Relaxed structures from a DFT study of interstitial H in amorphous In-Ga-Zn oxide (In:Ga:Zn = 5:1:3)

They can include metastable forms and reference structures, such as a clean host or a free molecule. Learned potentials proposed many of the starting structures, and made any amorphous part.

A periodic cell (Ga8HIn40O96Zn24, charge -1), relaxed in HSE06:
169
Lattice="12.9606 0 0 0 12.9606 0 0 0 12.9606" pbc="T T T"
O 10.516 2.216 0.055
In 11.507 0.346 0.431
In 6.54 4.07 0.418
O 2.059 4.803 0.425
In 2.277 6.957 0.417
Zn 8.025 11.734 0.409
Zn 11.26 3.924 0.707
O 4.526 10.3 0.675
O 6.703 7.67 0.842
O 8.941 9.931 0.844
O 0.47 0.926 0.886
Ga 3.638 3.522 0.869
O 4.733 5.068 0.918
O 10.543 5.779 1.05
O 5.308 2.459 1.272
Zn 0.94 11.832 1.333
O 9.863 12.344 1.291
O 6.518 12.732 1.261
O 11.682 9.034 1.56
O 2.784 12.631 1.66
O 0.691 6.759 1.78
Zn 3.025 9.528 1.758
Ga 10.431 10.516 1.908
Zn 11.725 7.058 1.987
O 3.507 7.545 2.074
O 12.434 3.658 2.178
O 7.289 4.922 2.228
Zn 1.774 1.356 2.297
In 1.13 4.752 2.304
In 5.441 6.441 2.305
Zn 5.429 11.313 2.254
In 7.844 8.788 2.369
O 2.722 3.117 2.481
Zn 9.197 5.514 2.454
Zn 9.39 0.702 2.623
O 1.47 10.403 2.639
In 5.999 1.221 2.798
O 11.942 11.319 2.788
O 11.171 1.336 3.096
O 7.972 1.789 3.285
O 8.821 7.157 3.423
O 9.499 9.86 3.405
O 4.019 10.235 3.362
O 6.812 10.405 3.363
In 12.811 9.432 3.533
Ga 11.57 3.018 3.654
Zn 7.322 3.665 3.699
O 6.224 7.763 3.699
In 2.805 11.927 3.734
O 10.102 4.169 3.813
O 4.965 12.753 3.782
In 2.674 7.17 3.948
O 11.723 7.52 3.927
O 1.156 0.477 3.951
O 4.411 5.689 4.117
O 1.663 5.374 4.165
O 5.69 2.71 4.341
In 3.884 3.695 4.287
In 11.671 12.622 4.304
O 9.555 12.575 4.412
In 5.283 9.381 4.705
In 10.043 8.352 4.83
In 8.273 10.997 4.8
O 1.163 8.274 4.851
O 12.698 2.959 5.111
Zn 8.477 1.054 5.15
In 7.485 6.869 5.177
O 7.5 4.746 5.337
O 11.546 9.872 5.314
Ga 0.829 1.475 5.483
O 2.413 2.935 5.465
O 3.808 8.082 5.525
O 8.059 8.998 5.546
Zn 12.664 7.14 5.648
O 3.178 12.213 5.742
In 9.595 4.537 5.751
In 5.196 12.588 5.913
O 7.329 12.61 5.924
In 1.099 4.506 5.974
O 12.331 0.271 6.102
O 9.455 6.687 6.2
O 8.664 2.512 6.3
O 12.24 5.444 6.397
In 4.449 6.166 6.36
O 5.548 10.49 6.465
O 4.634 4.116 6.596
In 6.489 3.139 6.663
O 1.183 10.536 6.681
O 6.239 7.04 6.841
In 2.118 8.604 6.814
O 2.375 6.233 6.856
Ga 12.425 9.981 6.912
O 1.665 1.298 7.116
O 5.199 1.394 7.091
Zn 3.46 2.453 7.143
Zn 7.216 9.58 7.222
O 12.936 8.237 7.421
O 8.768 10.71 7.49
In 1.979 12.223 7.486
O 9.962 4.407 7.758
Zn 7.982 12.431 7.85
Zn 11.621 12.925 7.896
O 1.081 4.115 8.184
O 11.547 10.95 8.173
In 11.989 4.561 8.307
In 9.566 6.51 8.348
In 9.328 2.45 8.39
O 3.132 9.083 8.531
O 9.684 0.372 8.552
O 7.295 3.045 8.597
O 3.681 12.151 8.638
O 10.395 8.378 8.695
Ga 9.97 10.145 8.72
In 4.759 10.401 8.728
O 11.801 2.534 8.867
In 2.335 5.714 8.888
O 6.424 9.181 8.906
In 1.051 2.022 9.018
In 6.27 7.159 8.975
O 6.433 12.197 9.002
O 0.428 12.885 8.976
O 3.168 2.216 9.124
O 4.411 6.251 9.113
In 4.916 0.761 9.242
O 7.875 5.926 9.33
O 11.255 6.029 9.597
In 12.357 8.002 9.558
O 1.297 7.184 9.869
H 5.494 2.133 10.208
In 7.437 4.043 10.415
O 9.409 2.912 10.468
O 0.443 9.815 10.501
O 9.813 10.625 10.472
Zn 9.809 12.557 10.458
In 2.401 8.837 10.561
Zn 3.947 3.125 10.699
O 2.774 4.819 10.719
In 0.153 11.873 10.776
O 4.096 10.082 10.888
Zn 6.804 11.879 10.872
In 11.475 2.548 10.989
Ga 4.429 5.94 10.995
O 0.669 2.466 11.063
O 11.487 0.345 11.207
O 5.464 4.435 11.22
O 6.111 7.256 11.168
O 5.131 12.857 11.485
O 1.957 12.486 11.623
Zn 1.141 4.266 11.724
O 12.005 7.766 11.655
O 8.356 12.868 11.715
In 10.71 6.215 11.82
O 9.124 7.609 11.77
Zn 8.908 9.54 11.794
O 11.998 4.485 11.896
O 3.64 7.375 11.858
O 7.053 10.281 11.925
Zn 8.834 1.768 12.067
O 7.11 2.504 12.168
In 5.415 8.995 12.197
Zn 1.7 1.307 12.325
O 8.019 5.106 12.254
Ga 7.556 6.866 12.266
In 3.669 11.688 12.323
O 3.282 2.414 12.424
In 12.764 9.309 12.71
Zn 5.83 1.128 12.758
O 1.84 8.992 12.904
O 12.548 11.377 12.877

A periodic cell (Ga8HIn40O96Zn24, charge -1), relaxed in r2SCAN:
169
Lattice="12.9606 0 0 0 12.9606 0 0 0 12.9606" pbc="T T T"
O 10.456 2.223 0.121
In 2.154 6.891 0.345
Zn 8.003 11.719 0.414
In 11.514 0.384 0.543
In 6.618 4.022 0.479
O 2.143 4.615 0.549
O 4.514 10.362 0.62
Zn 11.201 3.938 0.75
O 6.681 7.675 0.819
O 8.958 9.902 0.816
O 0.491 1 0.899
Ga 3.688 3.48 0.932
O 4.803 5.038 0.855
O 10.576 5.826 1.09
O 6.46 12.729 1.217
O 9.831 12.321 1.304
O 5.379 2.472 1.389
Zn 0.932 11.785 1.371
O 11.715 8.981 1.592
Zn 3.014 9.509 1.679
O 2.747 12.588 1.678
Ga 10.44 10.496 1.895
O 3.511 7.521 1.973
O 0.83 6.735 2.078
Zn 11.824 6.989 2.067
O 12.393 3.707 2.215
Zn 5.414 11.293 2.226
Zn 1.793 1.294 2.336
O 7.359 4.89 2.268
In 5.404 6.442 2.27
In 1.199 4.622 2.391
In 7.843 8.781 2.367
Zn 9.243 5.505 2.493
O 2.798 2.987 2.561
Zn 9.415 0.652 2.67
O 1.479 10.353 2.681
O 11.963 11.336 2.74
In 6.047 1.167 2.86
O 11.225 1.285 3.059
O 8.018 1.76 3.32
O 4.034 10.194 3.298
O 8.825 7.142 3.439
O 9.506 9.859 3.398
O 6.821 10.431 3.359
In 12.791 9.409 3.545
Ga 11.572 2.973 3.674
Zn 7.353 3.642 3.738
O 6.236 7.761 3.657
In 2.789 11.859 3.748
O 10.09 4.111 3.846
In 2.532 7.171 3.796
O 4.938 12.713 3.788
O 1.117 0.424 3.989
O 11.687 7.476 3.986
O 4.486 5.633 4.075
O 1.821 5.247 4.237
In 3.913 3.649 4.328
In 11.761 12.589 4.339
O 5.751 2.651 4.45
O 9.622 12.58 4.481
In 5.274 9.347 4.683
In 8.299 11.001 4.819
O 1.093 8.221 4.874
In 10.022 8.351 4.856
O 12.707 2.91 5.133
Zn 8.524 1.054 5.189
In 7.467 6.825 5.155
O 11.519 9.95 5.282
O 7.513 4.71 5.389
O 3.74 8.051 5.411
Ga 0.904 1.459 5.539
O 2.409 2.844 5.484
O 8.036 8.973 5.53
Zn 12.601 7.092 5.701
In 9.637 4.523 5.8
O 3.139 12.223 5.755
In 5.176 12.559 5.913
O 7.312 12.632 5.91
In 1.104 4.463 6.02
O 12.43 0.225 6.173
O 9.447 6.666 6.218
In 4.396 6.162 6.258
O 8.659 2.493 6.363
O 12.206 5.375 6.429
O 5.535 10.458 6.466
O 4.591 4.1 6.612
In 6.473 3.103 6.672
O 1.174 10.501 6.661
O 6.175 7.068 6.789
In 2.089 8.546 6.79
O 2.335 6.222 6.865
Ga 12.398 9.995 6.888
O 5.165 1.357 7.128
O 1.732 1.317 7.238
Zn 3.471 2.439 7.173
Zn 7.233 9.549 7.204
O 12.855 8.233 7.39
O 8.77 10.739 7.397
In 1.929 12.19 7.506
O 9.943 4.37 7.831
Zn 8.005 12.457 7.819
Zn 11.632 12.943 7.943
O 1.123 4.069 8.229
O 11.546 10.95 8.183
In 9.28 2.413 8.441
In 11.993 4.53 8.375
In 9.546 6.498 8.373
O 3.145 9.01 8.496
O 9.705 0.344 8.576
O 3.658 12.073 8.623
O 7.148 2.834 8.69
O 10.322 8.398 8.651
Ga 9.933 10.173 8.684
In 4.756 10.331 8.674
O 11.829 2.499 8.925
In 2.335 5.732 8.91
In 6.249 7.132 8.926
O 6.475 9.169 8.902
O 6.477 12.232 8.989
O 0.424 12.897 9.022
In 1.095 2.02 9.126
O 4.391 6.25 9.123
In 4.902 0.678 9.209
O 3.391 2.177 9.26
O 7.818 5.829 9.256
In 12.309 8.066 9.527
O 11.262 6.059 9.606
O 1.254 7.239 9.785
In 7.411 4.015 10.422
O 9.742 10.645 10.434
O 9.381 2.888 10.502
O 0.478 9.851 10.507
Zn 9.835 12.568 10.499
In 2.405 8.829 10.551
Zn 3.825 3.218 10.825
O 2.746 4.873 10.783
O 4.112 10.106 10.839
In 0.169 11.903 10.838
Zn 6.846 11.881 10.851
In 11.472 2.548 11.044
Ga 4.453 5.962 11.012
O 0.732 2.615 11.128
O 5.421 4.379 11.143
O 6.102 7.212 11.134
O 5.15 0.033 11.324
O 11.494 0.37 11.275
O 11.766 7.977 11.576
O 1.993 12.611 11.576
O 9.051 7.599 11.7
O 8.361 12.857 11.731
Zn 1.019 4.56 11.805
In 10.685 6.264 11.836
Zn 8.9 9.527 11.769
O 11.863 4.484 11.916
O 3.654 7.422 11.861
O 7.032 10.296 11.924
Zn 8.794 1.752 12.109
O 7.04 2.467 12.122
H 0.782 6.314 12.181
In 5.388 8.975 12.191
In 3.69 11.736 12.229
O 8.025 5.085 12.259
Ga 7.522 6.841 12.269
Zn 1.722 1.408 12.377
O 3.479 2.267 12.5
In 12.766 9.312 12.709
Zn 5.69 1.173 12.797
O 1.846 9.041 12.94
O 12.562 11.399 12.914

A periodic cell (Ga8HIn40O96Zn24, charge -1), relaxed in HSE06:
169
Lattice="12.9606 0 0 0 12.9606 0 0 0 12.9606" pbc="T T T"
O 10.484 2.212 0.093
In 2.153 6.893 0.346
Zn 8.016 11.737 0.414
In 11.519 0.362 0.469
In 6.619 4.019 0.489
O 2.154 4.624 0.561
O 4.493 10.373 0.575
Zn 11.24 3.925 0.754
O 6.681 7.673 0.825
O 8.949 9.93 0.828
O 0.468 0.99 0.905
Ga 3.691 3.477 0.941
O 4.817 5.028 0.876
O 10.593 5.818 1.096
O 6.46 12.732 1.21
O 9.866 12.341 1.305
O 5.379 2.468 1.389
Zn 0.933 11.795 1.385
O 11.717 9.005 1.587
Zn 2.999 9.525 1.664
O 2.712 12.618 1.764
Ga 10.441 10.509 1.904
O 3.499 7.522 1.984
O 0.837 6.735 2.083
Zn 11.829 7.008 2.071
O 12.408 3.723 2.245
Zn 5.398 11.302 2.206
O 7.381 4.868 2.259
In 5.381 6.448 2.275
Zn 1.749 1.307 2.374
In 1.212 4.633 2.395
In 7.84 8.775 2.358
Zn 9.249 5.511 2.501
O 2.79 2.998 2.566
Zn 9.441 0.682 2.668
O 1.463 10.347 2.698
In 6.041 1.166 2.85
O 11.946 11.337 2.791
O 11.205 1.343 3.136
O 8.001 1.753 3.314
O 4.027 10.215 3.276
O 6.811 10.408 3.326
O 8.807 7.151 3.441
O 9.5 9.85 3.389
In 12.766 9.432 3.565
Ga 11.585 3.023 3.718
Zn 7.315 3.643 3.735
O 6.221 7.752 3.661
In 2.484 7.192 3.777
In 2.777 11.862 3.76
O 4.965 12.711 3.791
O 10.106 4.151 3.883
O 1.088 0.443 4.031
O 11.674 7.493 3.986
O 4.5 5.598 4.066
O 1.825 5.267 4.235
In 3.908 3.633 4.324
In 11.751 12.642 4.342
O 5.732 2.641 4.445
O 9.609 12.572 4.465
In 5.248 9.343 4.649
In 8.28 10.999 4.763
O 1.077 8.238 4.875
In 10.006 8.352 4.851
Zn 8.495 1.041 5.175
O 12.72 2.95 5.17
In 7.459 6.841 5.158
O 11.505 9.9 5.317
O 7.485 4.724 5.381
O 3.718 8.047 5.373
O 2.414 2.866 5.501
O 8.04 8.991 5.519
Ga 0.88 1.483 5.566
Zn 12.585 7.117 5.707
In 9.567 4.519 5.807
O 3.154 12.216 5.75
In 5.187 12.552 5.896
O 7.318 12.589 5.902
In 1.133 4.491 6.028
O 12.395 0.257 6.181
In 4.393 6.155 6.2
O 9.429 6.664 6.228
O 8.605 2.485 6.363
O 5.513 10.444 6.431
O 12.264 5.407 6.462
O 4.601 4.105 6.621
In 6.455 3.105 6.679
O 1.17 10.512 6.666
O 6.155 7.046 6.775
In 2.08 8.546 6.771
O 2.366 6.225 6.867
Ga 12.401 9.995 6.905
O 5.171 1.341 7.118
O 1.734 1.312 7.24
Zn 3.478 2.443 7.179
Zn 7.222 9.575 7.188
O 12.875 8.245 7.411
O 8.768 10.709 7.457
In 1.942 12.194 7.494
O 9.964 4.351 7.806
Zn 8.024 12.442 7.813
Zn 11.638 12.939 7.953
O 1.147 4.072 8.233
O 11.545 10.947 8.197
In 9.25 2.424 8.437
In 12.011 4.524 8.358
In 9.567 6.484 8.374
O 3.11 8.995 8.479
O 9.704 0.371 8.572
In 4.723 10.285 8.631
O 3.659 12.038 8.622
O 7.153 2.884 8.688
O 10.346 8.375 8.676
Ga 9.949 10.147 8.711
O 11.866 2.517 8.937
In 2.354 5.731 8.904
In 6.245 7.115 8.909
O 6.43 9.145 8.862
O 6.493 12.255 8.983
O 0.453 12.89 9.025
In 1.101 2.022 9.126
O 4.391 6.269 9.145
In 4.899 0.646 9.185
O 3.408 2.148 9.264
O 7.833 5.851 9.252
In 12.323 8.033 9.531
O 11.269 6.034 9.599
O 1.261 7.216 9.787
In 7.405 4.033 10.427
O 9.389 2.894 10.486
In 2.399 8.798 10.544
O 0.496 9.841 10.513
O 9.75 10.634 10.453
Zn 9.842 12.558 10.485
Zn 3.826 3.213 10.825
O 2.753 4.871 10.773
O 4.11 10.059 10.801
In 0.196 11.888 10.827
Zn 6.865 11.879 10.837
In 11.482 2.554 11.031
Ga 4.455 5.961 11.015
O 0.739 2.592 11.128
O 5.421 4.382 11.135
O 6.112 7.221 11.134
O 11.514 0.359 11.24
O 5.153 0.033 11.305
O 11.792 7.966 11.576
O 1.995 12.578 11.62
O 8.375 12.86 11.727
Zn 1.044 4.545 11.808
O 9.074 7.584 11.754
Zn 8.897 9.519 11.787
O 11.871 4.481 11.917
In 10.715 6.265 11.855
O 3.661 7.416 11.872
O 7.023 10.284 11.907
Zn 8.8 1.766 12.085
O 7.046 2.477 12.133
In 3.719 11.695 12.122
H 0.785 6.327 12.195
In 5.392 8.968 12.177
O 7.996 5.083 12.254
Ga 7.522 6.84 12.273
Zn 1.726 1.391 12.393
O 3.473 2.275 12.508
In 12.77 9.313 12.708
Zn 5.7 1.171 12.789
O 1.835 9.026 12.942
O 12.573 11.392 12.906
